Relaxed structures from a DFT study of these cases:
- N on O's site near the interface of amorphous SiO2 on amorphous InGaZnO4 (model 2)
- N on O's site with added H near the interface of amorphous SiO2 on amorphous InGaZnO4 (model 2)

They can include metastable forms and reference structures, such as a clean host or a free molecule. Learned potentials proposed many of the starting structures, and made any amorphous part.

A periodic cell (Ga20HIn20NO149Si35Zn20, charge +1, net moment 1 μB), relaxed in r2SCAN:
246
Lattice="11 0 0 0 11 0 0 0 26.7144" pbc="T T T"
In 8.405 5.799 0.082
In 10.994 9.047 0.058
Zn 9.022 1.178 0.236
O 6.987 1.471 0.183
O 3.535 9.062 0.163
O 7.242 3.976 0.549
Zn 10.737 3.528 0.604
O 6.709 6.917 0.738
O 6.804 9.496 0.896
Zn 5.89 0.175 0.97
O 9.743 10.562 0.986
Ga 2.543 10.532 1.101
Zn 2.664 7.581 1.244
O 9.731 7.826 1.292
Zn 2.355 2.56 1.728
O 3.951 6.248 1.693
O 4.223 0.074 1.789
O 9.554 2.435 1.801
O 1.436 9.191 1.811
O 1.026 4.097 2.01
O 9.081 5.349 2.096
O 1.618 0.859 2.159
Zn 10.707 6.574 2.339
In 8.491 9.249 2.253
Zn 10.568 0.739 2.434
In 7.897 3.463 2.58
In 5.716 6.677 2.579
O 3.485 3.323 3.027
O 1.475 6.851 2.952
In 2.82 5.258 3.176
O 6.601 2.035 3.361
O 7.458 7.665 3.446
Ga 4.552 10.277 3.452
O 8.933 10.84 3.529
O 6.749 5.094 3.64
Ga 1.615 8.612 3.629
O 3.523 8.767 3.694
O 6.354 10.214 3.743
In 0.043 3.619 3.769
Ga 8.489 6.017 3.825
Zn 4.82 2.405 4.019
Zn 1.914 0.852 4.245
O 0.157 1.658 4.258
Ga 7.364 0.688 4.397
O 9.146 4.105 4.409
O 4.423 6.267 4.423
O 10.049 6.781 4.434
O 3.851 0.64 4.482
O 0.91 10.034 4.613
Zn 10.077 0.123 5.135
O 1.521 4.663 5.081
Zn 6.867 8.708 5.09
Ga 5.734 5.173 5.316
Ga 3.701 7.73 5.439
O 1.781 7.8 5.549
O 8.615 1.377 5.633
O 4.587 3.655 5.62
O 5.006 9.037 5.94
Ga 2.762 3.631 6.096
In 0.245 6.347 6.098
O 6.637 6.778 6.127
O 8.282 9.607 6.079
O 6.149 0.996 6.218
O 2.35 1.82 6.268
In 9.017 3.278 6.402
O 7.051 4.281 6.404
Ga 1.078 9.5 6.45
In 4.288 0.087 6.492
O 10.957 10.982 6.922
O 3.948 6.711 7.047
Zn 7.825 0.434 7.249
Zn 6.102 2.742 7.19
O 9.552 5.346 7.15
Ga 7.736 5.852 7.315
O 2.671 9.917 7.264
Ga 0.863 1.505 7.376
O 10.855 3.038 7.431
O 10.852 8.332 7.426
Zn 5.54 7.79 7.464
Ga 9.046 8.88 7.536
O 2.791 4.115 7.868
O 7.997 2.307 8.119
O 1.062 6.125 8.207
Ga 2.953 5.928 8.34
O 8.205 7.464 8.367
O 4.404 0.675 8.573
Zn 10.948 4.546 8.657
O 8.352 10.183 8.743
Zn 3.31 2.497 8.818
O 1.65 1.42 9.048
O 5.417 3.135 8.958
O 5.38 8.817 9.001
O 7.156 5.326 9.062
Ga 0.608 7.828 9.204
In 3.504 9.783 9.169
O 2.513 7.828 9.612
Ga 8.577 2.741 9.782
O 4.09 5.767 9.848
Ga 8.671 6.213 9.837
Ga 5.619 4.708 9.879
O 0.408 9.576 9.993
Zn 9.799 10.636 9.978
O 9.933 1.551 10.125
O 9.444 4.409 10.18
In 7.039 9.066 10.159
In 5.333 1.446 10.339
O 10.298 7.074 10.265
Ga 0.677 2.002 10.459
O 3.709 2.689 10.789
O 1.038 3.813 10.805
O 7.366 2.205 11.128
Ga 3.513 7.157 11.125
O 7.783 7.233 11.149
O 3.359 10.621 11.063
O 6.037 10.695 11.244
O 8.675 9.785 11.501
Ga 2.747 3.961 11.597
O 6.004 4.803 11.726
In 1.444 10.091 11.712
O 5.116 8.003 11.76
O 0.827 1.08 12.015
Zn 10.598 4.548 11.959
In 9.582 7.997 12.224
O 2.955 5.717 12.254
In 7.565 0.413 12.436
O 2.608 8.331 12.413
In 6.392 6.636 12.603
Zn 6.919 3.444 12.673
N 10.74 6.284 12.75
In 4.309 9.764 12.711
Zn 1.422 7.019 13.245
O 2.7 3.368 13.347
O 0.184 9.163 13.265
O 6.203 1.919 13.52
O 10.509 3.251 13.674
In 1.233 1.889 13.848
O 8.255 4.477 13.907
H 8.323 5.47 13.895
O 8.098 7.13 13.852
O 2.208 10.734 13.867
O 8.685 0.405 14.057
O 5.552 10.539 14.124
In 3.426 5.022 14.284
O 5.225 6.215 14.357
Si 0.983 9.892 14.505
Si 5.582 1.04 14.744
Si 9.491 3.752 14.825
O 2.156 6.453 15.108
O 4.104 1.536 15.189
O 10.97 10.973 15.174
O 9.096 9.06 15.282
Si 9.361 10.662 15.275
Si 8.124 7.789 15.357
O 3.996 8.241 15.575
O 1.676 2.554 15.7
O 8.699 2.662 15.688
Si 5.258 7.233 15.662
O 6.577 8.137 15.696
O 1.401 8.858 15.659
O 10.114 4.827 15.878
Si 2.501 7.756 16.037
O 6.494 1.215 16.071
Si 3.183 2.428 16.16
O 3.963 3.963 16.163
O 8.608 6.791 16.505
Si 7.956 1.579 16.648
O 8.858 0.245 16.692
O 5.095 6.232 16.917
Si 9.508 5.627 17.173
Si 4.76 4.734 17.419
O 2.528 7.557 17.619
O 3.178 1.931 17.675
O 6.102 3.963 17.778
O 7.867 2.152 18.148
O 8.582 4.687 18.082
O 10.597 6.286 18.16
O 0.752 0.797 18.414
Si 7.472 3.646 18.6
O 3.762 4.764 18.657
Si 2.028 1.776 18.801
Si 2.607 7.937 19.195
O 1.422 3.204 19.253
O 9.882 9.78 19.278
O 3.032 9.468 19.465
Si 10.868 0.057 19.578
Si 10.891 6.588 19.744
O 1.179 7.551 19.82
O 3.707 7.033 19.932
O 2.902 1.093 19.981
Si 3.852 5.449 20.135
O 7.318 3.74 20.189
O 9.949 1.15 20.365
O 0.145 5.162 20.488
O 9.721 7.448 20.474
Si 2.581 10.612 20.537
Si 9.308 9.01 20.636
O 0.984 10.504 20.626
Si 1.284 4.011 20.655
O 5.298 5.264 20.754
O 2.68 4.768 21.002
O 7.716 9.072 20.988
Si 6.488 4.416 21.408
Si 9.412 0.616 21.812
O 1.017 2.896 21.793
O 7.79 0.564 21.913
O 9.845 10.006 21.857
O 3.207 10.495 21.989
O 7.384 5.43 22.25
Si 7.253 10.039 22.241
O 5.816 3.25 22.287
O 5.662 9.906 22.335
O 10.06 1.554 22.95
Si 4.404 10.618 23.043
Si 0.488 2.293 23.191
O 4.861 1.108 23.443
O 9.65 5.004 23.404
O 8.801 7.411 23.358
Si 8.278 5.875 23.519
Si 5.282 2.64 23.66
O 7.856 9.751 23.727
O 1.401 1.236 24.038
O 3.931 3.38 24.222
O 0.505 3.503 24.246
O 0.956 6.031 24.293
Si 8.876 8.667 24.382
O 3.873 9.909 24.382
Si 10.798 4.915 24.509
O 6.445 2.841 24.782
O 3.232 7.346 24.836
O 10.319 9.162 24.833
O 7.568 5.627 24.919
Si 2.058 6.389 25.42
O 5.592 8.342 25.449
Si 4.006 8.665 25.388
Si 1.208 1.279 25.663
Si 3.454 3.541 25.755
O 8.17 8.177 25.791
O 2.737 4.971 25.96
O 10.244 4.931 26.056
O 10.786 1.845 26.198
O 2.377 2.37 26.285
O 1.532 10.817 26.265
Si 6.363 2.929 26.401
Si 6.745 8.262 26.543
O 1.298 7.169 26.615
O 4.755 3.197 26.708

A periodic cell (Ga20HIn20NO149Si35Zn20, charge +4, net moment 2 μB), relaxed in HSE06:
246
Lattice="11 0 0 0 11 0 0 0 26.7144" pbc="T T T"
Zn 8.747 1.366 0.055
O 4.535 3.205 0.071
O 1.198 6.995 0.114
O 3.594 9.021 0.082
O 6.743 1.488 0.329
In 10.667 9.189 0.285
Zn 10.772 3.444 0.504
O 7.035 4.003 0.624
O 6.632 6.924 0.749
O 6.549 9.542 0.706
Ga 2.558 10.374 0.798
O 9.364 10.723 0.892
Zn 5.625 0.191 1.175
Zn 2.736 7.677 1.216
O 3.769 0.489 1.502
Zn 0.066 6.095 1.523
Zn 2.781 2.172 1.604
O 9.391 2.553 1.601
O 3.865 6.244 1.66
O 1.31 9.294 1.687
O 9.106 5.64 1.815
O 0.993 4.351 1.858
O 9.607 8.261 2
Zn 10.216 0.856 2.266
In 8.043 9.711 2.254
O 1.069 1.43 2.512
In 5.62 6.739 2.566
In 8.064 3.782 2.657
In 2.804 5.229 3.046
O 3.375 3.245 3.058
Ga 8.733 6.98 3.071
O 1.102 6.857 3.156
O 3.427 8.818 3.155
O 6.226 10.733 3.206
O 7.164 8.032 3.349
O 6.82 5.301 3.516
Ga 1.569 8.69 3.498
O 8.9 0.108 3.601
O 6.727 2.446 3.58
In 0.508 3.23 3.559
Ga 4.585 10.094 3.779
Zn 4.863 2.497 3.947
O 9.673 3.952 4.089
Zn 1.813 0.759 4.226
O 3.752 0.647 4.411
Ga 7.344 0.958 4.436
O 4.425 6.293 4.423
O 0.863 10.026 4.594
O 9.354 6.893 4.815
O 1.799 4.639 4.88
In 0.389 6.304 5.121
Zn 10.097 0.134 5.246
O 0.458 1.906 5.212
Ga 5.981 5.247 5.177
Zn 6.895 8.542 5.285
O 4.972 9.122 5.37
Ga 3.77 7.673 5.543
O 1.87 7.854 5.483
O 4.856 3.804 5.678
O 8.649 1.374 5.813
In 9.505 3.233 6.019
O 6.176 1.006 6.067
Ga 3.024 3.86 6.109
O 6.698 6.736 6.136
O 8.348 9.523 6.119
O 7.62 4.324 6.258
Ga 8.513 6.028 6.347
In 4.204 0.45 6.474
Ga 1.207 9.517 6.469
O 10.307 5.292 6.572
O 2.756 2.09 6.654
O 0.124 10.976 6.994
Zn 6.381 2.946 7.068
O 2.862 9.953 7.14
Zn 7.783 0.246 7.216
O 3.912 6.889 7.198
Ga 0.923 1.628 7.252
Ga 9.207 8.753 7.534
O 0.059 8.448 7.606
O 10.644 2.924 7.759
O 2.493 4.495 7.762
Zn 5.721 7.029 7.929
Zn 0.46 4.658 8.03
O 8.696 7.008 8.018
O 4.555 0.651 8.529
O 7.575 1.846 8.46
Ga 2.83 6.2 8.511
O 5.309 3.229 8.731
O 8.435 9.931 8.745
Zn 3.344 2.593 8.792
O 5.603 8.775 8.77
O 1.687 1.607 9.025
O 6.494 5.597 9.022
In 3.779 9.785 9.047
O 1.006 6.199 9.089
Ga 0.755 8.005 9.294
Ga 8.11 6.128 9.556
O 2.605 8.123 9.64
Ga 8.663 2.583 9.719
In 5.903 1.496 9.823
O 9.086 4.481 9.918
O 4.011 6.026 9.914
Zn 9.771 10.6 9.973
Ga 5.216 4.606 10.061
H 10.035 4.582 10.113
O 9.995 1.477 10.163
In 6.978 9.124 10.213
Ga 0.711 2.026 10.471
O 0.09 9.239 10.5
O 3.727 3.419 10.602
O 3.338 10.62 10.928
O 7.944 7.323 10.95
O 0.692 3.809 11.101
O 6.032 10.849 11.134
O 7.488 2.251 11.184
Ga 3.582 7.299 11.21
O 8.518 10.028 11.454
Ga 2.486 4.205 11.629
O 5.301 8.075 11.711
O 6.08 4.843 11.761
In 1.539 10.108 11.779
O 10.452 6.827 11.85
O 0.966 1.08 12
O 2.865 5.907 12.339
O 2.783 8.49 12.478
In 4.471 9.908 12.49
In 7.456 0.493 12.585
Zn 10.454 4.134 12.598
In 6.603 6.655 12.558
Zn 7.087 3.524 12.719
N 10.972 6.137 12.733
In 9.407 8.707 12.693
O 2.673 3.492 13.313
Zn 1.635 7.211 13.439
O 0.337 8.937 13.497
O 8.662 4.257 13.641
O 6.388 1.986 13.68
O 8.218 7.375 13.794
In 1.459 1.838 13.893
O 10.581 2.784 13.981
O 8.663 10.498 13.999
O 5.592 10.641 13.989
O 2.119 10.78 13.952
In 3.548 5.046 14.306
O 5.328 6.27 14.301
Si 1.023 9.877 14.704
Si 5.569 1.072 14.767
Si 9.443 3.497 14.907
O 4.083 1.604 15.092
O 2.283 6.498 15.167
O 10.887 10.83 15.323
Si 8.215 7.619 15.442
Si 9.341 10.343 15.463
O 4.14 8.243 15.64
O 8.459 2.477 15.656
O 1.758 2.627 15.722
Si 5.38 7.217 15.665
O 6.706 8.106 15.731
O 9.334 8.738 15.729
O 1.597 8.914 15.831
O 10.115 4.481 16.01
Si 2.67 7.767 16.147
O 6.338 1.056 16.176
Si 3.244 2.463 16.194
O 4.057 3.963 16.168
O 8.482 6.352 16.352
O 8.685 0.089 16.698
Si 7.808 1.434 16.716
O 5.237 6.175 16.878
Si 9.474 5.388 17.207
Si 4.823 4.732 17.452
O 3.24 1.876 17.668
O 2.717 7.482 17.696
O 6.1 3.892 17.869
O 10.492 6.244 18.112
O 7.79 2.002 18.205
O 8.607 4.5 18.211
O 0.783 0.745 18.413
O 3.752 4.845 18.617
Si 7.449 3.502 18.689
Si 2.06 1.73 18.779
O 1.446 3.161 19.196
Si 2.637 7.901 19.261
O 9.906 9.751 19.286
O 3.047 9.434 19.501
Si 10.895 0.025 19.588
Si 10.867 6.559 19.681
O 1.148 7.527 19.714
O 2.928 1.067 19.968
Si 3.833 5.414 20.146
O 3.666 7.006 20.1
O 9.949 1.114 20.348
O 7.289 3.558 20.272
O 0.156 5.134 20.41
O 9.734 7.419 20.466
Si 2.6 10.598 20.542
Si 1.276 3.973 20.588
Si 9.329 8.979 20.637
O 1.005 10.498 20.65
O 5.287 5.154 20.699
O 2.676 4.685 20.981
O 7.742 9.02 21.019
Si 6.478 4.373 21.407
O 0.971 2.875 21.732
Si 9.406 0.592 21.791
O 7.793 0.513 21.936
O 9.854 9.986 21.86
O 3.244 10.499 21.985
O 7.393 5.498 22.079
Si 7.29 9.986 22.268
O 5.843 3.311 22.425
O 5.701 9.861 22.385
O 10.019 1.563 22.922
Si 4.439 10.608 23.028
Si 0.443 2.303 23.127
O 9.534 4.912 23.378
Si 8.214 5.862 23.404
O 8.855 7.358 23.411
O 4.881 1.09 23.461
Si 5.24 2.628 23.719
O 7.891 9.69 23.768
O 1.338 1.238 23.992
O 3.843 3.319 24.236
O 0.485 3.528 24.186
O 0.76 6.086 24.375
Si 8.869 8.594 24.444
O 3.878 9.868 24.353
Si 10.682 4.882 24.473
O 7.357 5.605 24.722
O 6.314 2.838 24.922
O 3.011 7.355 24.89
O 10.29 9.047 25.022
O 5.527 8.118 25.342
Si 3.987 8.58 25.274
Si 1.895 6.35 25.475
Si 1.06 1.293 25.587
Si 3.303 3.514 25.727
O 2.606 4.944 25.919
O 8.129 8.085 25.853
O 10.099 4.88 26.017
O 10.619 1.838 26.066
O 2.215 2.358 26.266
O 1.319 10.861 26.285
Si 6.153 2.92 26.527
Si 6.64 8.225 26.489
In 8.117 5.623 26.574

A periodic cell (Ga20HIn20NO149Si35Zn20, charge +4, net moment 2 μB), relaxed in HSE06:
246
Lattice="11 0 0 0 11 0 0 0 26.7144" pbc="T T T"
Zn 8.76 1.359 0.062
O 4.545 3.192 0.073
O 1.205 6.981 0.111
O 3.602 9.006 0.077
O 6.758 1.481 0.336
In 10.68 9.178 0.282
Zn 10.783 3.44 0.501
O 7.046 3.997 0.628
O 6.629 6.913 0.748
O 6.567 9.533 0.706
Ga 2.571 10.361 0.796
O 9.38 10.715 0.896
Zn 5.641 0.178 1.175
Zn 2.748 7.66 1.208
O 3.785 0.475 1.494
Zn 0.077 6.092 1.53
Zn 2.801 2.16 1.598
O 9.411 2.545 1.608
O 3.878 6.233 1.665
O 1.328 9.277 1.685
O 9.119 5.634 1.811
O 1.005 4.346 1.855
O 9.622 8.25 1.998
Zn 10.237 0.845 2.268
In 8.062 9.706 2.257
O 1.09 1.418 2.5
In 5.631 6.735 2.574
In 8.082 3.778 2.658
In 2.816 5.216 3.046
O 3.387 3.232 3.055
Ga 8.747 6.97 3.072
O 3.456 8.805 3.149
O 1.121 6.848 3.162
O 6.25 10.723 3.211
O 7.181 8.029 3.346
In 0.521 3.218 3.549
O 6.848 5.303 3.517
Ga 1.599 8.677 3.496
O 8.923 0.106 3.611
O 6.75 2.439 3.585
Ga 4.609 10.08 3.782
Zn 4.882 2.49 3.943
O 9.694 3.958 4.09
Zn 1.84 0.752 4.215
O 3.778 0.632 4.41
Ga 7.368 0.953 4.445
O 4.449 6.284 4.43
O 0.899 10.014 4.591
O 9.377 6.895 4.816
O 1.814 4.633 4.88
In 0.409 6.298 5.13
O 0.475 1.889 5.191
Ga 6.011 5.236 5.18
Zn 10.114 0.141 5.256
Zn 6.929 8.555 5.275
O 4.994 9.111 5.379
O 1.905 7.841 5.493
Ga 3.797 7.655 5.553
O 4.872 3.795 5.653
O 8.664 1.385 5.832
In 9.528 3.244 6.019
O 6.199 0.998 6.069
Ga 3.045 3.85 6.097
O 6.726 6.746 6.124
O 8.371 9.538 6.119
O 7.633 4.335 6.262
Ga 8.537 6.039 6.356
In 4.233 0.439 6.476
Ga 1.241 9.518 6.459
O 2.781 2.073 6.625
O 10.317 5.3 6.587
O 0.158 10.976 6.989
Zn 6.409 2.923 7.053
Ga 0.961 1.626 7.237
O 3.953 6.868 7.218
O 2.892 9.949 7.156
Zn 7.798 0.275 7.252
Ga 9.245 8.774 7.526
O 0.094 8.458 7.592
O 10.692 2.919 7.731
O 2.507 4.458 7.761
Zn 5.775 7.103 7.881
O 8.703 7.04 8.024
Zn 0.454 4.653 8.069
O 4.577 0.686 8.542
O 7.539 1.86 8.508
Ga 2.846 6.167 8.495
O 5.303 3.302 8.65
Zn 3.387 2.586 8.749
O 8.491 9.96 8.739
O 5.639 8.818 8.769
O 1.741 1.594 9.012
O 1.024 6.229 9.043
O 6.483 5.719 9.064
In 3.807 9.811 9.062
Ga 0.819 8.028 9.273
Ga 8.133 6.18 9.583
O 2.691 8.084 9.632
Ga 8.646 2.601 9.747
In 5.814 1.591 9.917
O 9.077 4.51 9.868
Ga 5.304 4.609 10.027
O 3.843 5.791 10.011
Zn 9.838 10.646 9.956
O 10.031 1.536 10.132
H 9.973 4.612 10.225
In 7.032 9.177 10.194
Ga 0.758 2.067 10.44
O 0.152 9.261 10.471
O 4.019 3.183 10.734
O 0.955 3.867 10.925
O 3.349 10.635 10.937
O 7.985 7.385 10.983
O 7.479 2.283 11.204
Ga 3.607 7.272 11.211
O 6.052 10.851 11.151
O 8.582 10.087 11.434
Ga 2.748 4.211 11.506
O 6.109 4.864 11.73
O 5.304 8.034 11.691
In 1.548 10.143 11.796
O 10.433 6.758 11.877
O 0.931 1.113 11.992
O 2.966 5.896 12.379
O 2.775 8.498 12.454
In 4.509 9.884 12.465
In 7.493 0.534 12.564
In 6.615 6.627 12.604
In 9.359 8.688 12.669
Zn 7.055 3.539 12.765
Zn 0.299 4.202 12.76
N 0.027 6.167 12.773
O 2.311 3.641 13.277
Zn 1.653 7.276 13.443
O 0.285 8.934 13.496
O 6.307 1.939 13.613
O 8.192 7.393 13.815
In 1.276 1.787 13.938
O 10.444 2.944 13.864
O 8.309 4.411 13.882
O 8.59 10.471 13.993
O 2.028 10.785 13.967
O 5.488 10.6 14.054
In 3.459 5.064 14.331
O 5.265 6.281 14.309
Si 5.5 1.068 14.738
Si 0.938 9.87 14.716
Si 9.298 3.605 14.861
O 4.016 1.661 15.021
O 2.208 6.526 15.178
O 10.804 10.854 15.306
Si 8.174 7.625 15.464
Si 9.259 10.339 15.463
O 8.525 2.396 15.614
O 1.691 2.658 15.692
Si 5.325 7.228 15.667
O 6.657 8.108 15.731
O 4.079 8.253 15.657
O 9.302 8.74 15.737
O 1.53 8.934 15.854
O 10.055 4.507 15.996
O 6.273 1.14 16.144
Si 3.182 2.473 16.158
O 3.987 3.98 16.158
Si 2.609 7.786 16.167
O 8.438 6.392 16.415
O 8.563 0.047 16.695
Si 7.766 1.446 16.678
O 5.169 6.19 16.884
Si 9.446 5.4 17.215
Si 4.785 4.736 17.444
O 3.179 1.856 17.617
O 2.652 7.484 17.712
O 6.079 3.908 17.828
O 10.487 6.233 18.12
O 7.761 2.017 18.166
O 8.586 4.51 18.226
O 0.75 0.731 18.408
O 3.735 4.815 18.629
Si 7.418 3.508 18.665
Si 2.029 1.716 18.761
O 1.425 3.148 19.189
Si 2.605 7.887 19.283
O 9.9 9.731 19.294
O 3.022 9.418 19.524
Si 10.872 0.016 19.595
Si 10.843 6.538 19.694
O 1.126 7.505 19.759
O 2.924 1.056 19.93
O 3.65 6.987 20.093
O 7.239 3.543 20.247
Si 3.811 5.396 20.154
O 9.918 1.099 20.351
O 0.126 5.108 20.418
O 9.706 7.398 20.472
Si 2.588 10.605 20.543
Si 1.251 3.952 20.586
Si 9.313 8.962 20.642
O 5.256 5.143 20.732
O 0.993 10.518 20.661
O 2.646 4.671 20.983
O 7.727 9.008 21.023
Si 6.462 4.354 21.406
O 0.958 2.844 21.724
Si 9.39 0.574 21.8
O 9.841 9.969 21.864
O 7.779 0.497 21.954
O 3.241 10.54 21.983
O 7.394 5.47 22.073
Si 7.276 9.968 22.276
O 5.849 3.281 22.426
O 5.686 9.844 22.387
O 10.012 1.541 22.93
Si 4.432 10.601 23.033
Si 0.438 2.281 23.127
O 9.539 4.899 23.37
Si 8.214 5.842 23.397
O 8.853 7.34 23.407
O 4.895 1.069 23.496
Si 5.252 2.612 23.729
O 7.879 9.665 23.775
O 1.337 1.22 23.992
O 3.855 3.307 24.238
O 0.487 3.511 24.178
O 3.857 9.843 24.34
O 0.768 6.068 24.372
Si 8.868 8.574 24.443
Si 10.686 4.866 24.467
O 7.361 5.585 24.718
O 6.327 2.83 24.928
O 3.025 7.33 24.893
O 10.287 9.033 25.021
O 5.537 8.118 25.337
Si 3.992 8.563 25.269
Si 1.9 6.331 25.475
Si 1.068 1.279 25.588
Si 3.312 3.498 25.727
O 2.609 4.925 25.922
O 8.134 8.058 25.854
O 10.101 4.866 26.01
O 10.63 1.828 26.069
O 2.227 2.34 26.262
O 1.325 10.846 26.286
Si 6.165 2.912 26.532
Si 6.645 8.214 26.49
In 8.123 5.618 26.57

A periodic cell (Ga20HIn20NO149Si35Zn20, charge +3, net moment 1 μB), relaxed in HSE06:
246
Lattice="11 0 0 0 11 0 0 0 26.7144" pbc="T T T"
O 4.548 3.203 0.047
Zn 8.75 1.353 0.065
O 1.207 6.983 0.119
O 3.587 9.015 0.084
O 6.743 1.474 0.305
In 10.667 9.181 0.301
Zn 10.769 3.435 0.508
O 7.046 3.986 0.618
O 6.544 9.537 0.72
O 6.628 6.92 0.757
Ga 2.556 10.368 0.813
O 9.365 10.715 0.907
Zn 5.633 0.195 1.195
Zn 2.752 7.662 1.223
O 3.773 0.493 1.486
Zn 0.085 6.076 1.539
Zn 2.779 2.169 1.591
O 9.391 2.535 1.602
O 3.879 6.226 1.663
O 1.312 9.279 1.692
O 1.003 4.326 1.847
O 9.119 5.63 1.821
O 9.61 8.251 2.003
Zn 10.22 0.844 2.288
In 8.044 9.7 2.269
O 1.083 1.401 2.495
In 5.628 6.733 2.585
In 8.072 3.762 2.671
O 3.383 3.228 3.045
In 2.832 5.216 3.069
Ga 8.751 6.966 3.084
O 3.441 8.802 3.134
O 1.117 6.829 3.167
O 6.232 10.715 3.209
O 7.182 8.019 3.363
O 6.833 5.284 3.51
Ga 1.586 8.66 3.506
O 8.905 0.094 3.621
O 6.734 2.417 3.579
In 0.532 3.208 3.554
Ga 4.598 10.065 3.792
Zn 4.861 2.467 3.957
O 9.693 3.937 4.081
Zn 1.822 0.731 4.228
O 3.764 0.613 4.418
O 4.438 6.274 4.419
Ga 7.35 0.943 4.468
O 0.887 9.99 4.597
O 9.383 6.875 4.82
O 1.813 4.613 4.887
O 0.45 1.869 5.176
Ga 6.011 5.209 5.184
In 0.407 6.269 5.154
Zn 10.09 0.111 5.272
Zn 6.928 8.538 5.307
O 4.987 9.085 5.372
O 1.892 7.819 5.492
O 4.852 3.777 5.633
Ga 3.789 7.637 5.563
O 8.647 1.367 5.846
In 9.538 3.214 6.014
O 6.183 0.971 6.071
Ga 3.036 3.82 6.118
O 6.718 6.723 6.118
O 7.625 4.308 6.228
O 8.366 9.529 6.155
Ga 8.531 6.016 6.357
In 4.22 0.413 6.499
Ga 1.228 9.485 6.479
O 2.757 2.035 6.612
O 10.308 5.254 6.592
O 0.147 10.948 6.975
Zn 6.42 2.91 7.071
O 3.937 6.819 7.196
O 2.889 9.904 7.155
Zn 7.786 0.26 7.292
Ga 0.956 1.581 7.262
O 0.081 8.445 7.629
Ga 9.229 8.765 7.578
O 10.691 2.871 7.727
O 2.508 4.402 7.785
Zn 5.748 7.048 7.907
O 8.717 7.01 8.005
Zn 0.413 4.594 8.133
O 7.527 1.854 8.511
Ga 2.843 6.128 8.497
O 4.564 0.636 8.556
O 5.265 3.27 8.61
Zn 3.357 2.569 8.758
O 5.608 8.762 8.783
O 8.447 9.926 8.797
O 1.746 1.507 9.019
O 6.534 5.609 8.952
O 1.029 6.176 9.012
In 3.784 9.766 9.091
Ga 0.787 7.955 9.307
Ga 8.144 6.105 9.542
O 2.64 8.059 9.658
Ga 8.64 2.564 9.769
O 9.111 4.464 9.835
In 5.772 1.585 9.941
O 3.97 5.86 9.92
Ga 5.328 4.588 9.994
O 10.019 1.475 10.117
Zn 9.718 10.604 10.103
In 6.952 9.127 10.265
H 9.862 4.649 10.423
Ga 0.758 1.951 10.468
O 0.044 9.143 10.531
O 4.088 3.12 10.723
O 1.043 3.712 10.939
O 7.98 7.317 10.91
O 3.32 10.558 10.976
O 5.998 10.839 11.147
O 7.462 2.245 11.201
Ga 3.645 7.184 11.243
Ga 2.783 4.007 11.605
O 8.512 9.947 11.571
O 6.195 4.854 11.655
O 10.414 6.498 11.704
O 5.338 8.021 11.718
In 1.528 10.032 11.813
O 0.868 0.992 12.024
O 3.149 5.707 12.334
In 9.556 8.316 12.266
O 2.79 8.364 12.481
In 4.456 9.834 12.549
In 7.408 0.498 12.584
In 6.665 6.581 12.621
N 0.227 6.059 12.658
Zn 7.071 3.519 12.759
Zn 0.299 4.181 12.776
O 2.37 3.493 13.355
Zn 1.54 7.206 13.448
O 0.274 8.972 13.43
O 6.218 2.011 13.623
O 8.217 7.503 13.72
O 8.335 4.498 13.788
O 10.43 2.945 13.906
O 2.156 10.694 13.927
In 1.194 1.695 13.982
O 5.585 10.618 14.02
O 8.663 0.191 14.091
In 3.483 5.026 14.314
O 5.304 6.249 14.297
Si 0.995 9.834 14.65
Si 5.563 1.07 14.775
Si 9.293 3.715 14.827
O 4.07 1.558 15.156
O 2.249 6.479 15.179
O 10.967 10.943 15.223
Si 8.204 7.816 15.342
Si 9.352 10.636 15.388
O 9.222 9.032 15.548
Si 5.345 7.225 15.626
O 4.089 8.245 15.611
O 1.687 2.518 15.744
O 8.416 2.674 15.687
O 6.65 8.143 15.656
O 1.501 8.867 15.808
O 10.068 4.651 15.933
O 6.407 1.071 16.147
Si 2.624 7.762 16.131
Si 3.189 2.425 16.193
O 3.959 3.962 16.162
O 8.589 6.652 16.346
Si 7.849 1.561 16.698
O 8.86 0.308 16.753
O 5.176 6.195 16.856
Si 9.45 5.543 17.143
Si 4.742 4.756 17.429
O 3.21 1.912 17.698
O 2.679 7.53 17.694
O 6.006 3.919 17.875
O 8.482 4.687 18.096
O 10.506 6.269 18.126
O 7.778 2.124 18.196
O 0.763 0.76 18.429
Si 7.412 3.623 18.635
O 3.687 4.888 18.611
Si 2.03 1.755 18.797
O 1.405 3.183 19.211
Si 2.613 7.931 19.259
O 9.887 9.761 19.301
O 3.017 9.466 19.51
Si 10.867 0.041 19.593
Si 10.851 6.577 19.691
O 1.137 7.543 19.746
O 2.893 1.098 19.996
Si 3.796 5.446 20.14
O 3.651 7.041 20.094
O 7.306 3.688 20.23
O 9.919 1.126 20.358
O 0.121 5.154 20.434
O 9.717 7.432 20.483
Si 1.245 3.998 20.599
Si 9.312 8.99 20.648
Si 2.57 10.623 20.556
O 5.24 5.172 20.713
O 0.975 10.522 20.668
O 2.641 4.721 20.985
O 7.725 9.028 21.032
Si 6.464 4.417 21.393
O 0.952 2.892 21.742
Si 9.384 0.602 21.801
O 9.83 9.998 21.876
O 7.771 0.522 21.955
O 3.226 10.514 21.996
O 7.349 5.543 22.108
Si 7.275 9.992 22.281
O 5.865 3.311 22.395
O 5.685 9.86 22.391
O 10.001 1.572 22.932
Si 4.427 10.617 23.031
Si 0.427 2.31 23.132
O 9.513 4.924 23.387
Si 8.196 5.881 23.422
O 8.85 7.37 23.427
O 4.884 1.099 23.452
Si 5.256 2.638 23.695
O 7.874 9.697 23.784
O 1.327 1.241 23.987
O 3.859 3.331 24.214
O 0.468 3.532 24.191
O 0.751 6.088 24.38
O 3.875 9.877 24.36
Si 10.668 4.887 24.478
Si 8.86 8.607 24.46
O 7.351 5.622 24.746
O 6.329 2.843 24.902
O 3.005 7.361 24.883
O 10.281 9.062 25.035
O 5.522 8.12 25.349
Si 3.982 8.584 25.277
Si 1.895 6.348 25.474
Si 1.066 1.288 25.586
Si 3.314 3.513 25.707
O 2.616 4.942 25.899
O 8.124 8.094 25.867
O 10.092 4.877 26.023
O 10.625 1.831 26.068
O 2.226 2.357 26.245
O 1.329 10.858 26.284
Si 6.164 2.913 26.509
Si 6.633 8.223 26.501
In 8.118 5.621 26.596
